Relaxed surfaces of SrSn3Se4 (R-3m)

Miller indices refer to the conventional cell with roughly a = 4.3 Å, c = 41.9 Å. A slab's termination, or an adsorbate's site, needn't be the most stable one. Unless it was free, the lattice is the bulk crystal's, which may come from another functional.

A (0 1 -1 11) slab (24 Se, 18 Sn and 6 Sr atoms), relaxed in r2SCAN+rVV10:
48
Lattice="8.5859 0 0 2.1465 19.5681 0 0 0 23.4017" pbc="T T F"
Sn 8.574 14.927 8.422
Se 1.969 16.72 8.423
Sn 2.133 0.11 8.476
Se 6.6 16.733 8.45
Sn 8.581 18.698 8.563
Se 4.168 1.928 8.689
Se 8.693 1.938 8.695
Sr 6.43 3.983 8.959
Se 4.359 6.263 9.031
Se 8.502 6.258 8.991
Sr 2.139 4.132 9.153
Sn 6.442 8.056 9.341
Sn 2.152 8.341 9.585
Se 4.253 10.412 10.292
Se 8.622 10.455 10.285
Sn 2.168 12.39 10.436
Sn 6.417 12.432 10.481
Se 4.319 14.601 11.164
Se 8.557 14.577 11.229
Sn 2.181 16.593 11.2
Sn 6.409 16.585 11.231
Se 4.269 18.876 11.158
Se 8.609 18.825 11.359
Sr 4.298 1.421 11.695
Sr 8.581 1.456 11.707
Se 6.416 3.62 12.043
Se 2.17 3.569 12.244
Sn 4.258 5.852 12.202
Sn 8.617 5.86 12.171
Se 2.121 7.844 12.237
Se 6.468 7.868 12.173
Sn 8.608 10.013 12.92
Sn 4.271 10.055 12.965
Se 2.186 12.033 13.11
Se 6.403 11.99 13.116
Sn 4.287 14.104 13.816
Sn 8.583 14.389 14.06
Sr 4.3 18.313 14.249
Se 2.08 16.182 14.37
Se 6.523 16.187 14.41
Sr 8.595 18.462 14.442
Se 0.125 0.949 14.713
Se 4.186 0.939 14.707
Sn 6.444 3.747 14.839
Sn 2.16 2.767 14.926
Se 4.47 5.725 14.979
Se 8.425 5.712 14.951
Sn 6.451 7.518 14.979

A (0 1 -1 11) slab with H added as an adsorbate (1 H, 24 Se, 18 Sn and 6 Sr atoms, net moment 1 μB), relaxed in r2SCAN+rVV10 with the first 27 atoms held:
49
Lattice="8.5859 0 0 2.1465 19.5681 0 0 0 23.4017" pbc="T T F"
Sn 2.133 0.11 7.226
Sn 8.574 14.927 7.172
Se 1.969 16.72 7.173
Se 6.6 16.733 7.2
Sn 8.581 18.698 7.313
Se 4.168 1.928 7.439
Se 8.693 1.938 7.445
Sr 6.43 3.983 7.709
Se 8.502 6.258 7.741
Se 4.359 6.263 7.781
Sr 2.139 4.132 7.903
Sn 6.442 8.056 8.091
Sn 2.152 8.341 8.335
Se 4.253 10.412 9.042
Se 8.622 10.455 9.035
Sn 2.168 12.39 9.186
Sn 6.417 12.432 9.231
Se 4.319 14.601 9.914
Sn 2.181 16.593 9.95
Se 4.269 18.876 9.908
Se 8.557 14.577 9.979
Sn 6.409 16.585 9.981
Se 8.609 18.825 10.109
Sr 4.298 1.421 10.445
Sr 8.581 1.456 10.457
Se 6.416 3.62 10.793
Se 2.17 3.569 10.994
Sn 8.616 5.88 10.915
Se 6.475 7.895 10.93
Sn 4.222 5.88 10.959
Se 2.118 7.835 10.978
Sn 4.256 10.106 11.74
Sn 8.481 10.059 11.682
Se 6.392 11.985 11.857
Se 2.187 12.07 11.858
Sn 4.097 14.076 12.561
Se 6.461 16.374 12.793
Se 2.092 16.247 13.082
Sr 4.24 18.442 13.077
Sr 8.566 18.606 13.316
Se 4.142 1.048 13.483
Se 8.668 1.086 13.481
Sn 6.442 3.758 13.582
Sn 2.136 2.9 13.687
Se 8.422 5.734 13.697
Se 4.454 5.752 13.731
Sn 6.44 7.533 13.735
Sn 8.492 15.216 14.288
H 8.432 16.869 15.121

A (0 1 -1 11) slab with H added as an adsorbate (1 H, 24 Se, 18 Sn and 6 Sr atoms, net moment 1 μB), relaxed in r2SCAN+rVV10 with the first 27 atoms held:
49
Lattice="8.5859 0 0 2.1465 19.5681 0 0 0 23.4017" pbc="T T F"
Sn 2.133 0.11 7.226
Sn 8.574 14.927 7.172
Se 1.969 16.72 7.173
Se 6.6 16.733 7.2
Sn 8.581 18.698 7.313
Se 4.168 1.928 7.439
Se 8.693 1.938 7.445
Sr 6.43 3.983 7.709
Se 8.502 6.258 7.741
Se 4.359 6.263 7.781
Sr 2.139 4.132 7.903
Sn 6.442 8.056 8.091
Sn 2.152 8.341 8.335
Se 4.253 10.412 9.042
Se 8.622 10.455 9.035
Sn 2.168 12.39 9.186
Sn 6.417 12.432 9.231
Se 4.319 14.601 9.914
Sn 2.181 16.593 9.95
Se 4.269 18.876 9.908
Se 8.557 14.577 9.979
Sn 6.409 16.585 9.981
Se 8.609 18.825 10.109
Sr 4.298 1.421 10.445
Sr 8.581 1.456 10.457
Se 6.416 3.62 10.793
Se 2.17 3.569 10.994
Sn 4.285 5.897 10.946
Sn 8.587 5.903 10.913
Se 6.461 7.876 10.854
Se 2.124 7.841 10.994
Sn 4.284 10.04 11.713
Sn 8.568 10.003 11.667
Se 2.186 12.016 11.863
Se 6.402 11.984 11.869
Sn 4.257 14.094 12.566
Sn 8.574 14.383 12.809
Sr 4.294 18.305 12.996
Se 2.076 16.172 13.133
Se 6.518 16.185 13.17
Sr 8.589 18.45 13.186
Se 4.181 0.933 13.457
Se 0.113 0.953 13.465
Sn 6.454 3.669 13.568
Sn 2.156 2.767 13.659
Se 8.445 5.659 13.727
Se 4.46 5.654 13.761
Sn 6.451 7.348 13.939
H 6.466 7.648 15.685

A (0 1 -1 11) slab with H added as an adsorbate (1 H, 24 Se, 18 Sn and 6 Sr atoms), relaxed in r2SCAN+rVV10 with the first 27 atoms held:
49
Lattice="8.5859 0 0 2.1465 19.5681 0 0 0 23.4017" pbc="T T F"
Sn 2.133 0.11 7.226
Sn 8.574 14.927 7.172
Se 1.969 16.72 7.173
Se 6.6 16.733 7.2
Sn 8.581 18.698 7.313
Se 4.168 1.928 7.439
Se 8.693 1.938 7.445
Sr 6.43 3.983 7.709
Se 8.502 6.258 7.741
Se 4.359 6.263 7.781
Sr 2.139 4.132 7.903
Sn 6.442 8.056 8.091
Sn 2.152 8.341 8.335
Se 4.253 10.412 9.042
Se 8.622 10.455 9.035
Sn 2.168 12.39 9.186
Sn 6.417 12.432 9.231
Se 4.319 14.601 9.914
Sn 2.181 16.593 9.95
Se 4.269 18.876 9.908
Se 8.557 14.577 9.979
Sn 6.409 16.585 9.981
Se 8.609 18.825 10.109
Sr 4.298 1.421 10.445
Sr 8.581 1.456 10.457
Se 6.416 3.62 10.793
Se 2.17 3.569 10.994
Sn 8.635 5.839 10.935
Sn 4.272 5.832 10.966
Se 2.116 7.848 11.003
Se 6.464 7.877 10.96
Sn 8.605 9.857 11.646
Sn 4.393 9.917 11.687
Se 6.409 11.956 11.878
Se 2.178 12.067 11.896
Sn 4.307 13.874 12.512
Sn 8.926 14.121 12.761
Sr 4.271 18.314 12.959
Se 2.087 16.182 13.106
Sr 8.638 18.491 13.184
Se 6.531 16.192 13.331
Se 4.183 0.906 13.451
Se 0.134 0.953 13.474
Sn 6.451 3.701 13.601
Sn 2.185 2.766 13.678
Se 8.435 5.648 13.716
Se 4.479 5.671 13.743
Sn 6.465 7.465 13.805
H 6.488 15.802 14.754

A (0 1 -1 11) slab with H added as an adsorbate (1 H, 24 Se, 18 Sn and 6 Sr atoms), relaxed in r2SCAN+rVV10 with the first 27 atoms held:
49
Lattice="8.5859 0 0 2.1465 19.5681 0 0 0 23.4017" pbc="T T F"
Sn 2.133 0.11 7.226
Sn 8.574 14.927 7.172
Se 1.969 16.72 7.173
Se 6.6 16.733 7.2
Sn 8.581 18.698 7.313
Se 4.168 1.928 7.439
Se 8.693 1.938 7.445
Sr 6.43 3.983 7.709
Se 8.502 6.258 7.741
Se 4.359 6.263 7.781
Sr 2.139 4.132 7.903
Sn 6.442 8.056 8.091
Sn 2.152 8.341 8.335
Se 4.253 10.412 9.042
Se 8.622 10.455 9.035
Sn 2.168 12.39 9.186
Sn 6.417 12.432 9.231
Se 4.319 14.601 9.914
Sn 2.181 16.593 9.95
Se 4.269 18.876 9.908
Se 8.557 14.577 9.979
Sn 6.409 16.585 9.981
Se 8.609 18.825 10.109
Sr 4.298 1.421 10.445
Sr 8.581 1.456 10.457
Se 6.416 3.62 10.793
Se 2.17 3.569 10.994
Sn 4.244 5.833 10.949
Sn 8.665 5.856 10.921
Se 6.571 7.797 10.88
Se 2.146 7.875 10.997
Sn 4.535 9.782 11.681
Sn 8.582 10.032 11.678
Se 6.397 11.93 11.87
Se 1.897 12.246 11.897
H 3.186 11.128 12.069
Sn 4.309 14.215 12.586
Sn 8.56 14.384 12.836
Sr 4.253 18.36 12.998
Se 6.424 16.208 13.122
Se 2.066 16.17 13.156
Sr 8.559 18.473 13.186
Se 4.162 0.945 13.467
Se 8.668 0.972 13.468
Sn 6.459 3.787 13.589
Sn 2.145 2.782 13.675
Se 4.455 5.739 13.723
Se 8.404 5.767 13.682
Sn 6.386 7.57 13.721

A (0 1 -1 11) slab with H added as an adsorbate (1 H, 24 Se, 18 Sn and 6 Sr atoms, net moment 1 μB), relaxed in r2SCAN+rVV10 with the first 27 atoms held:
49
Lattice="8.5859 0 0 2.1465 19.5681 0 0 0 23.4017" pbc="T T F"
Sn 2.133 0.11 7.226
Sn 8.574 14.927 7.172
Se 1.969 16.72 7.173
Se 6.6 16.733 7.2
Sn 8.581 18.698 7.313
Se 4.168 1.928 7.439
Se 8.693 1.938 7.445
Sr 6.43 3.983 7.709
Se 8.502 6.258 7.741
Se 4.359 6.263 7.781
Sr 2.139 4.132 7.903
Sn 6.442 8.056 8.091
Sn 2.152 8.341 8.335
Se 4.253 10.412 9.042
Se 8.622 10.455 9.035
Sn 2.168 12.39 9.186
Sn 6.417 12.432 9.231
Se 4.319 14.601 9.914
Sn 2.181 16.593 9.95
Se 4.269 18.876 9.908
Se 8.557 14.577 9.979
Sn 6.409 16.585 9.981
Se 8.609 18.825 10.109
Sr 4.298 1.421 10.445
Sr 8.581 1.456 10.457
Se 6.416 3.62 10.793
Se 2.17 3.569 10.994
Sn 4.263 5.831 10.937
Sn 8.674 5.844 10.916
Se 6.569 7.763 10.876
Se 2.161 7.856 10.988
Sn 4.54 9.809 11.676
Sn 8.609 10.059 11.684
Se 6.407 11.944 11.87
Se 1.889 12.281 11.891
H 3.17 11.031 12.129
Sn 4.325 14.22 12.592
Sn 8.587 14.384 12.831
Sr 4.249 18.371 13.006
Se 2.065 16.194 13.147
Se 6.422 16.223 13.126
Sr 8.556 18.484 13.185
Se 4.162 0.957 13.466
Se 8.662 0.989 13.471
Sn 6.446 3.775 13.586
Sn 2.141 2.795 13.674
Se 8.423 5.735 13.682
Se 4.464 5.755 13.716
Sn 6.432 7.553 13.701

A (0 1 -1 11) slab (24 Se, 18 Sn and 6 Sr atoms), relaxed in HSE06+D4 with the first 27 atoms held:
48
Lattice="8.5859 0 0 2.1465 19.5681 0 0 0 23.4017" pbc="T T F"
Sn 2.133 0.11 7.226
Sn 8.574 14.927 7.172
Se 1.969 16.72 7.173
Se 6.6 16.733 7.2
Sn 8.581 18.698 7.313
Se 4.168 1.928 7.439
Se 8.693 1.938 7.445
Sr 6.43 3.983 7.709
Se 8.502 6.258 7.741
Se 4.359 6.263 7.781
Sr 2.139 4.132 7.903
Sn 6.442 8.056 8.091
Sn 2.152 8.341 8.335
Se 4.253 10.412 9.042
Se 8.622 10.455 9.035
Sn 2.168 12.39 9.186
Sn 6.417 12.432 9.231
Se 4.319 14.601 9.914
Sn 2.181 16.593 9.95
Se 4.269 18.876 9.908
Se 8.557 14.577 9.979
Sn 6.409 16.585 9.981
Se 8.609 18.825 10.109
Sr 4.298 1.421 10.445
Sr 8.581 1.456 10.457
Se 6.416 3.62 10.793
Se 2.17 3.569 10.994
Sn 4.261 5.829 10.931
Sn 8.612 5.832 10.901
Se 6.462 7.815 10.909
Se 2.122 7.8 10.972
Sn 8.613 10.004 11.662
Sn 4.271 10.062 11.714
Se 2.19 12.041 11.861
Se 6.4 11.998 11.867
Sn 4.284 14.114 12.547
Sn 8.579 14.44 12.795
Sr 4.298 18.355 12.987
Se 2.066 16.24 13.087
Se 6.535 16.248 13.127
Sr 8.594 18.53 13.185
Se 0.127 1.004 13.459
Se 4.179 0.993 13.453
Sn 6.443 3.705 13.569
Sn 2.159 2.853 13.699
Se 4.465 5.687 13.705
Se 8.422 5.681 13.677
Sn 6.442 7.466 13.703

A (0 1 -1 11) slab with H added as an adsorbate (1 H, 24 Se, 18 Sn and 6 Sr atoms, net moment 1 μB), relaxed in HSE06+D4 with the first 27 atoms held:
49
Lattice="8.5859 0 0 2.1465 19.5681 0 0 0 23.4017" pbc="T T F"
Sn 2.133 0.11 7.226
Sn 8.574 14.927 7.172
Se 1.969 16.72 7.173
Se 6.6 16.733 7.2
Sn 8.581 18.698 7.313
Se 4.168 1.928 7.439
Se 8.693 1.938 7.445
Sr 6.43 3.983 7.709
Se 8.502 6.258 7.741
Se 4.359 6.263 7.781
Sr 2.139 4.132 7.903
Sn 6.442 8.056 8.091
Sn 2.152 8.341 8.335
Se 4.253 10.412 9.042
Se 8.622 10.455 9.035
Sn 2.168 12.39 9.186
Sn 6.417 12.432 9.231
Se 4.319 14.601 9.914
Sn 2.181 16.593 9.95
Se 4.269 18.876 9.908
Se 8.557 14.577 9.979
Sn 6.409 16.585 9.981
Se 8.609 18.825 10.109
Sr 4.298 1.421 10.445
Sr 8.581 1.456 10.457
Se 6.416 3.62 10.793
Se 2.17 3.569 10.994
Se 6.463 7.844 10.825
Sn 4.272 5.87 10.921
Sn 8.577 5.875 10.885
Se 2.124 7.789 10.974
Sn 4.259 10.046 11.714
Sn 8.503 9.975 11.657
Se 2.195 12.04 11.862
Se 6.404 11.979 11.865
Sn 4.189 14.094 12.544
Sn 8.544 14.428 12.794
Sr 4.307 18.333 12.986
Se 2.073 16.212 13.094
Se 6.549 16.257 13.134
Sr 8.603 18.511 13.178
Se 0.138 0.992 13.461
Se 4.182 0.987 13.455
Sn 6.442 3.634 13.559
Sn 2.164 2.841 13.701
Se 4.465 5.644 13.742
Se 8.416 5.642 13.713
Sn 6.442 7.332 13.94
H 6.45 7.673 15.673
